Relaxed structures: P3221 SiO2(10-10) on P42/nmc ZrO2(100)

3 cells of SiO2(10-10) on 4 of ZrO2(100), with [0001] along [001]; the film is strained by −1.6% and −3.4% in the plane and +1.5% along its normal. The learned potential PET-MAD placed the film on the substrate, for up to three pairs of terminations. DFT then relaxed up to 6 Å on each side of the interface, with the rest of the substrate held and the rest of the film rigid, and the same atoms of each slab alone.

The strained slab of P3221 SiO2(10-10) alone (90 O and 45 Si atoms), relaxed in r2SCAN+rVV10:
135
Lattice="0 5.2012 0 -14.3834 0 0 0 0 35.84" pbc="T T F"
O -8.368 4.303 6.935
O -5.963 2.688 7.324
Si -9.198 0.388 7.433
O -1.43 0.509 7.519
O -6.061 0.049 7.573
O -10.781 0.125 7.56
Si -6.963 3.915 7.732
O -8.555 1.72 7.773
Si -5.476 1.395 8.211
O -13.308 0.972 8.261
O -3.868 1.107 8.268
Si -0.449 1.429 8.464
Si -2.577 0.269 8.703
Si -11.846 0.492 8.766
O -0.576 2.986 8.801
O -7.408 3.813 9.288
O -2.808 4.014 9.348
O -12.131 4.271 9.489
O -11.15 1.741 9.561
O -5.86 1.742 9.749
O -1.575 1.147 9.772
Si -1.684 3.088 10.192
Si -11.408 3.138 10.393
Si -6.54 3.06 10.419
O -10.133 3.981 10.95
O -5.449 4.12 10.954
O -0.646 4.092 10.965
O -2.534 2.519 11.534
O -7.449 2.548 11.633
O -12.248 2.595 11.659
O -13.036 0.125 12.088
O -8.228 0.106 12.098
O -3.439 0.108 12.109
Si -9.711 4.734 12.328
Si -0.152 4.744 12.334
Si -4.925 4.753 12.337
Si -12.122 1.319 12.667
Si -7.327 1.319 12.667
Si -2.533 1.319 12.667
O -10.623 0.786 12.884
O -5.829 0.786 12.884
O -1.034 0.786 12.884
O -9.757 3.598 13.454
O -4.963 3.598 13.454
O -0.168 3.598 13.454
O -12.673 1.869 14.073
O -7.879 1.869 14.073
O -3.084 1.869 14.073
Si -13.623 3.042 14.644
Si -8.828 3.042 14.644
Si -4.034 3.042 14.644
O -12.679 4.218 15.218
O -7.884 4.218 15.218
O -3.09 4.218 15.218
O -9.755 2.482 15.835
O -4.96 2.482 15.835
O -0.166 2.482 15.835
O -10.625 0.098 16.408
O -5.831 0.098 16.408
O -1.036 0.098 16.408
Si -12.124 4.764 16.625
Si -7.329 4.764 16.625
Si -2.535 4.764 16.625
Si -9.724 1.319 16.952
Si -4.93 1.319 16.952
Si -0.136 1.319 16.952
O -13.02 0.786 17.169
O -8.226 0.786 17.169
O -3.431 0.786 17.169
O -12.154 3.598 17.739
O -7.36 3.598 17.739
O -2.566 3.598 17.739
O -10.276 1.869 18.358
O -5.482 1.869 18.358
O -0.687 1.869 18.358
Si -11.225 3.042 18.929
Si -6.431 3.042 18.929
Si -1.636 3.042 18.929
O -10.282 4.218 19.503
O -5.487 4.218 19.503
O -0.693 4.218 19.503
O -12.152 2.482 20.119
O -7.357 2.482 20.119
O -2.563 2.482 20.119
O -13.022 0.098 20.694
O -8.228 0.098 20.694
O -3.433 0.098 20.694
Si -9.726 4.764 20.91
Si -4.932 4.764 20.91
Si -0.138 4.764 20.91
Si -12.122 1.319 21.237
Si -7.327 1.319 21.237
Si -2.533 1.319 21.237
O -10.623 0.786 21.454
O -5.829 0.786 21.454
O -1.034 0.786 21.454
O -9.757 3.598 22.024
O -4.963 3.598 22.024
O -0.168 3.598 22.024
O -12.67 1.869 22.647
O -7.875 1.869 22.647
O -3.081 1.869 22.647
Si -13.635 3.027 23.214
Si -8.841 3.027 23.214
Si -4.046 3.027 23.214
O -12.709 4.211 23.812
O -7.915 4.211 23.812
O -3.12 4.211 23.812
O -9.782 2.438 24.384
O -4.987 2.438 24.384
O -0.193 2.438 24.384
O -10.64 0.05 25.072
O -5.846 0.05 25.072
O -1.051 0.05 25.072
Si -12.158 4.736 25.226
Si -7.364 4.736 25.226
Si -2.569 4.736 25.226
Si -9.742 1.311 25.535
Si -4.948 1.311 25.535
Si -0.153 1.311 25.535
O -13.041 0.769 25.777
O -8.246 0.769 25.777
O -3.452 0.769 25.777
O -12.206 3.529 26.308
O -7.412 3.529 26.308
O -2.618 3.529 26.308
O -10.274 1.918 26.936
O -5.48 1.918 26.936
O -0.685 1.918 26.936
Si -11.256 3.044 27.526
Si -6.462 3.044 27.526
Si -1.667 3.044 27.526
O -11.235 3.628 28.91
O -6.44 3.628 28.91
O -1.646 3.628 28.91

The interface (178 O, 45 Si and 44 Zr atoms), relaxed in r2SCAN+rVV10:
267
Lattice="0 5.2012 0 -14.3834 0 0 0 0 53.76" pbc="T T F"
O -12.586 0.977 7.044
O -8.991 0.977 7.044
O -5.395 0.977 7.044
O -1.799 0.977 7.044
O -12.586 3.428 7.099
O -8.99 3.428 7.099
O -5.395 3.428 7.099
O -1.799 3.428 7.099
Zr -10.788 2.107 7.383
Zr -7.192 2.107 7.383
Zr -3.596 2.107 7.383
Zr 0 2.107 7.383
Zr -12.585 4.759 8.649
Zr -8.989 4.759 8.649
Zr -5.393 4.759 8.649
Zr -1.797 4.759 8.649
O -14.382 0.749 8.902
O -10.786 0.749 8.902
O -7.19 0.749 8.902
O -3.594 0.749 8.902
O -10.789 3.389 8.936
O -7.193 3.389 8.936
O -3.597 3.389 8.936
O -0.001 3.389 8.936
O -12.588 4.185 10.712
O -8.992 4.185 10.712
O -5.396 4.185 10.712
O -1.8 4.185 10.712
O -12.585 1.598 10.867
O -8.989 1.598 10.867
O -5.393 1.598 10.867
O -1.797 1.598 10.867
Zr -14.381 2.546 10.87
Zr -10.785 2.546 10.87
Zr -7.189 2.546 10.87
Zr -3.593 2.546 10.87
Zr -12.585 0 12.554
Zr -8.99 0 12.554
Zr -5.394 0 12.554
Zr -1.798 0 12.554
O -10.787 1.041 12.554
O -7.192 1.041 12.554
O -3.596 1.041 12.554
O 0 1.041 12.554
O -10.787 3.642 12.554
O -7.192 3.642 12.554
O -3.596 3.642 12.554
O 0 3.642 12.554
O -12.585 1.559 14.352
O -8.99 1.559 14.352
O -5.394 1.559 14.352
O -1.798 1.559 14.352
Zr -10.787 2.601 14.352
Zr -7.192 2.601 14.352
Zr -3.596 2.601 14.352
Zr 0 2.601 14.352
O -12.585 4.16 14.352
O -8.99 4.16 14.352
O -5.394 4.16 14.352
O -1.798 4.16 14.352
Zr -12.585 0 16.15
Zr -8.99 0 16.15
Zr -5.394 0 16.15
Zr -1.798 0 16.15
O -10.787 1.041 16.15
O -7.192 1.041 16.15
O -3.596 1.041 16.15
O 0 1.041 16.15
O -10.787 3.642 16.15
O -7.192 3.642 16.15
O -3.596 3.642 16.15
O 0 3.642 16.15
O -12.585 1.559 17.948
O -8.99 1.559 17.948
O -5.394 1.559 17.948
O -1.798 1.559 17.948
Zr -10.787 2.601 17.948
Zr -7.192 2.601 17.948
Zr -3.596 2.601 17.948
Zr 0 2.601 17.948
O -12.585 4.16 17.948
O -8.99 4.16 17.948
O -5.394 4.16 17.948
O -1.798 4.16 17.948
Zr -12.585 0 19.746
Zr -8.99 0 19.746
Zr -5.394 0 19.746
Zr -1.798 0 19.746
O -10.787 1.041 19.746
O -7.192 1.041 19.746
O -3.596 1.041 19.746
O 0 1.041 19.746
O -10.787 3.642 19.746
O -7.192 3.642 19.746
O -3.596 3.642 19.746
O 0 3.642 19.746
O -5.426 1.575 21.395
Zr -3.654 2.549 21.443
O -12.579 1.597 21.549
O -1.782 1.599 21.535
Zr -7.203 2.596 21.524
O -9.067 4.146 21.53
O -5.434 4.135 21.529
O -1.663 4.215 21.533
O -8.992 1.513 21.626
Zr -14.366 2.641 21.586
Zr -10.773 2.6 21.596
O -12.573 4.179 21.624
O -3.66 1.085 23.123
O -3.527 3.728 23.152
Zr -1.843 0.101 23.272
O -10.821 0.921 23.339
O -14.374 1.022 23.314
O -7.077 1.001 23.3
O -7.328 3.611 23.314
Zr -8.923 5.136 23.38
Zr -5.378 5.077 23.408
O -10.692 3.579 23.549
O -0.012 3.653 23.513
Zr -12.627 5.133 23.47
O -1.873 1.838 24.697
O -8.919 1.526 24.773
Zr -3.7 2.602 24.786
O -12.625 1.545 24.942
O -5.168 1.316 25.016
O -5.385 3.83 24.974
Zr -6.997 2.325 25.077
Zr -10.704 2.231 25.16
Zr -0.003 2.397 25.189
O -2.317 4.464 25.243
O -12.682 4.108 25.511
O -8.443 3.975 25.64
O -10.786 0.613 26.473
O -0.523 0.844 26.548
O -7.074 0.904 26.546
Si -1.691 4.975 26.646
Si -11.871 4.71 26.799
Si -7.65 4.672 26.871
O -1.016 3.517 27.145
O -11.02 3.321 27.24
O -6.533 3.476 27.271
O -2.924 0.106 27.673
O -12.789 5.065 28.086
O -4.339 2.274 28.175
O -8.414 4.907 28.286
O -8.97 2.299 28.473
O -13.704 2.303 28.609
Si -5.825 2.827 28.586
Si -10.443 2.866 28.717
Si -0.78 2.955 28.668
Si -3.3 1.188 28.827
Si -12.791 1.087 29.143
Si -8.143 1.069 29.111
O -6.616 1.571 29.226
O -1.92 1.947 29.179
O -11.315 1.669 29.339
O -5.742 3.959 29.738
O -0.837 4.21 29.681
O -10.521 4.087 29.764
O -3.91 0.544 30.181
O -13.347 0.604 30.569
O -8.67 0.691 30.585
Si -4.84 4.611 30.903
Si -14.371 4.635 30.983
Si -9.601 4.632 30.975
O -13.509 3.388 31.514
O -8.669 3.433 31.512
O -3.87 3.468 31.516
O -10.561 5.162 32.133
O -5.766 5.162 32.133
O -0.972 5.162 32.133
O -11.431 2.345 32.707
O -6.637 2.345 32.707
O -1.842 2.345 32.707
Si -12.93 2.88 32.923
Si -8.135 2.88 32.923
Si -3.341 2.88 32.923
Si -10.53 1.123 33.251
Si -5.736 1.123 33.251
Si -0.942 1.123 33.251
O -13.826 1.656 33.468
O -9.032 1.656 33.468
O -4.237 1.656 33.468
O -12.96 4.046 34.038
O -8.166 4.046 34.038
O -3.372 4.046 34.038
O -11.082 0.574 34.657
O -6.288 0.574 34.657
O -1.493 0.574 34.657
Si -12.031 4.602 35.228
Si -7.237 4.602 35.228
Si -2.442 4.602 35.228
O -11.088 3.426 35.801
O -6.293 3.426 35.801
O -1.499 3.426 35.801
O -12.958 5.162 36.418
O -8.163 5.162 36.418
O -3.369 5.162 36.418
O -13.828 2.345 36.992
O -9.034 2.345 36.992
O -4.239 2.345 36.992
Si -10.533 2.88 37.209
Si -5.738 2.88 37.209
Si -0.944 2.88 37.209
Si -12.928 1.123 37.536
Si -8.133 1.123 37.536
Si -3.339 1.123 37.536
O -11.429 1.656 37.753
O -6.635 1.656 37.753
O -1.84 1.656 37.753
O -10.563 4.046 38.323
O -5.769 4.046 38.323
O -0.974 4.046 38.323
O -13.48 0.574 38.942
O -8.685 0.574 38.942
O -3.891 0.574 38.942
Si -9.634 4.602 39.513
Si -4.84 4.602 39.513
Si -0.045 4.602 39.513
O -13.485 3.426 40.087
O -8.691 3.426 40.087
O -3.896 3.426 40.087
O -10.561 5.162 40.703
O -5.766 5.162 40.703
O -0.972 5.162 40.703
O -11.431 2.345 41.277
O -6.637 2.345 41.277
O -1.842 2.345 41.277
Si -12.93 2.88 41.493
Si -8.135 2.88 41.493
Si -3.341 2.88 41.493
Si -10.522 1.097 41.83
Si -5.728 1.097 41.83
Si -0.933 1.097 41.83
O -13.83 1.672 42.06
O -9.035 1.672 42.06
O -4.241 1.672 42.06
O -13.052 4.127 42.542
O -8.258 4.127 42.542
O -3.463 4.127 42.542
O -10.961 0.362 43.198
O -6.167 0.362 43.198
O -1.372 0.362 43.198
Si -12.231 4.756 43.791
Si -7.436 4.756 43.791
Si -2.642 4.756 43.791
O -11.912 3.34 44.635
O -7.117 3.34 44.635
O -2.323 3.34 44.635
O -12.953 0.65 44.718
O -8.159 0.65 44.718
O -3.364 0.65 44.718
Si -12.871 2.067 45.477
Si -8.077 2.067 45.477
Si -3.282 2.067 45.477
O -14.348 2.604 45.579
O -9.553 2.604 45.579
O -4.759 2.604 45.579
Si -10.832 3.413 46.17
Si -6.037 3.413 46.17
Si -1.243 3.413 46.17
O -10.692 4.874 46.572
O -5.897 4.874 46.572
O -1.103 4.874 46.572
O -11.894 2.276 46.738
O -7.1 2.276 46.738
O -2.305 2.276 46.738

The strained slab of P3221 SiO2(10-10) alone (90 O and 45 Si atoms), relaxed in r2SCAN+rVV10:
135
Lattice="0 5.2012 0 -14.3834 0 0 0 0 34.56" pbc="T T F"
O -11.967 0.105 6.653
O -6.597 0.591 6.877
Si -11.885 4.604 7.981
Si -6.901 4.837 8.001
O -0.814 0.628 8.433
O -10.974 3.344 8.411
O -1.265 3.275 8.394
O -6.15 3.477 8.398
Si -0.748 2.017 9.244
O -7.981 5.122 9.184
Si -1.494 4.611 9.252
O -12.607 5.052 9.35
O -3.051 5.015 9.487
O -4.16 2.25 9.593
O -8.9 2.354 9.62
O -13.618 2.251 9.739
Si -5.606 2.912 9.807
Si -10.381 2.916 9.853
Si -8.011 1.162 10.232
Si -12.673 1.101 10.374
Si -3.243 1.183 10.361
O -6.526 1.739 10.429
O -1.762 1.828 10.527
O -11.216 1.734 10.566
O -0.817 4.382 10.736
O -5.594 4.148 10.854
O -10.406 4.178 10.854
O -8.578 0.658 11.657
O -13.277 0.602 11.777
O -3.861 0.749 11.779
Si -9.572 4.676 12.134
Si -4.786 4.672 12.143
Si -0.006 4.664 12.106
O -13.563 3.394 12.673
O -8.688 3.444 12.679
O -3.872 3.461 12.676
O -10.581 5.164 13.294
O -5.786 5.164 13.294
O -0.992 5.164 13.294
O -11.451 2.348 13.868
O -6.656 2.348 13.868
O -1.862 2.348 13.868
Si -12.95 2.883 14.084
Si -8.155 2.883 14.084
Si -3.361 2.883 14.084
Si -10.55 1.126 14.412
Si -5.756 1.126 14.412
Si -0.961 1.126 14.412
O -13.846 1.659 14.629
O -9.052 1.659 14.629
O -4.257 1.659 14.629
O -12.98 4.049 15.199
O -8.186 4.049 15.199
O -3.391 4.049 15.199
O -11.102 0.577 15.818
O -6.308 0.577 15.818
O -1.513 0.577 15.818
Si -12.051 4.605 16.389
Si -7.257 4.605 16.389
Si -2.462 4.605 16.389
O -11.107 3.429 16.962
O -6.313 3.429 16.962
O -1.519 3.429 16.962
O -12.978 5.164 17.579
O -8.183 5.164 17.579
O -3.389 5.164 17.579
O -13.848 2.348 18.153
O -9.054 2.348 18.153
O -4.259 2.348 18.153
Si -10.552 2.883 18.369
Si -5.758 2.883 18.369
Si -0.964 2.883 18.369
Si -12.947 1.126 18.697
Si -8.153 1.126 18.697
Si -3.359 1.126 18.697
O -11.449 1.659 18.914
O -6.654 1.659 18.914
O -1.86 1.659 18.914
O -10.583 4.049 19.484
O -5.789 4.049 19.484
O -0.994 4.049 19.484
O -13.499 0.577 20.103
O -8.705 0.577 20.103
O -3.91 0.577 20.103
Si -9.654 4.605 20.674
Si -4.859 4.605 20.674
Si -0.065 4.605 20.674
O -13.505 3.429 21.247
O -8.71 3.429 21.247
O -3.916 3.429 21.247
O -10.581 5.164 21.864
O -5.786 5.164 21.864
O -0.992 5.164 21.864
O -11.451 2.348 22.438
O -6.656 2.348 22.438
O -1.862 2.348 22.438
Si -12.95 2.883 22.654
Si -8.155 2.883 22.654
Si -3.361 2.883 22.654
Si -10.542 1.1 22.991
Si -5.747 1.1 22.991
Si -0.953 1.1 22.991
O -13.85 1.675 23.221
O -9.055 1.675 23.221
O -4.261 1.675 23.221
O -13.072 4.13 23.703
O -8.277 4.13 23.703
O -3.483 4.13 23.703
O -10.981 0.365 24.359
O -6.186 0.365 24.359
O -1.392 0.365 24.359
Si -12.251 4.759 24.951
Si -7.456 4.759 24.951
Si -2.662 4.759 24.951
O -11.931 3.343 25.796
O -7.137 3.343 25.796
O -2.342 3.343 25.796
O -12.973 0.653 25.879
O -8.178 0.653 25.879
O -3.384 0.653 25.879
Si -12.891 2.069 26.638
Si -8.097 2.069 26.638
Si -3.302 2.069 26.638
O -14.368 2.607 26.74
O -9.573 2.607 26.74
O -4.779 2.607 26.74
Si -10.851 3.416 27.331
Si -6.057 3.416 27.331
Si -1.263 3.416 27.331
O -10.711 4.877 27.733
O -5.917 4.877 27.733
O -1.123 4.877 27.733
O -11.914 2.279 27.899
O -7.12 2.279 27.899
O -2.325 2.279 27.899
